Relaxed point defects in InSeY2 (R-3m)

Each is one defect in a periodic cell, named by the atoms that it adds and removes. Nearby atoms may have rearranged, and its site needn't be the most stable one. Unless it was free, the lattice is the bulk crystal's, which may come from another functional.

One In vacancy (In11Se12Y24), relaxed in r2SCAN+rVV10:
47
Lattice="-7.9191 2.2861 -7.749 -1.9798 -8.0012 -7.749 7.9191 4.5721 30.9959" pbc="T T T"
Y -5.974 -5.713 -9.853
Y -7.934 -2.317 -9.853
In -3.983 -4.532 -7.749
In -5.916 -1.183 -7.749
Y -5.96 -3.441 -5.631
Se -1.966 -5.698 -3.967
Se -5.918 1.146 -3.967
Se -3.939 -2.274 -3.849
Y -3.956 -4.615 -2.157
Y -5.974 -1.118 -2.157
Y -1.96 -1.132 -1.955
In -2.051 -3.53 0.023
In -4.083 -0.011 0.023
Y -0.004 -2.24 1.969
Y -1.941 1.116 1.969
Y -3.992 -2.305 2.14
Se 0.008 -4.531 3.819
Se -1.974 -1.14 3.764
Se -3.92 2.272 3.819
Y 0.01 0.006 5.447
Y -1.957 -3.389 5.543
Y -3.913 0 5.543
In -3.84 -2.217 7.747
In -0.085 -2.138 7.749
In -1.894 0.995 7.749
In 1.86 1.074 7.751
Y 1.933 -1.143 9.954
Y -0.023 2.246 9.954
Y -1.989 -1.149 10.051
Se 1.941 -3.415 11.679
Se -0.006 -0.003 11.733
Se -1.988 3.388 11.679
Y 2.012 1.162 13.358
Y -0.038 -2.259 13.529
Y -1.976 1.097 13.529
In 2.103 -1.132 15.475
In 3.96 2.286 15.498
In 0.071 2.387 15.475
Y -0.02 -0.011 17.453
Y 3.995 -0.025 17.655
Y 1.976 3.472 17.655
Se 1.959 1.131 19.347
Se 3.938 -2.289 19.465
Se -0.013 4.555 19.465
Y 3.98 2.298 21.129
Y 5.954 1.174 25.351
Y 3.994 4.57 25.351
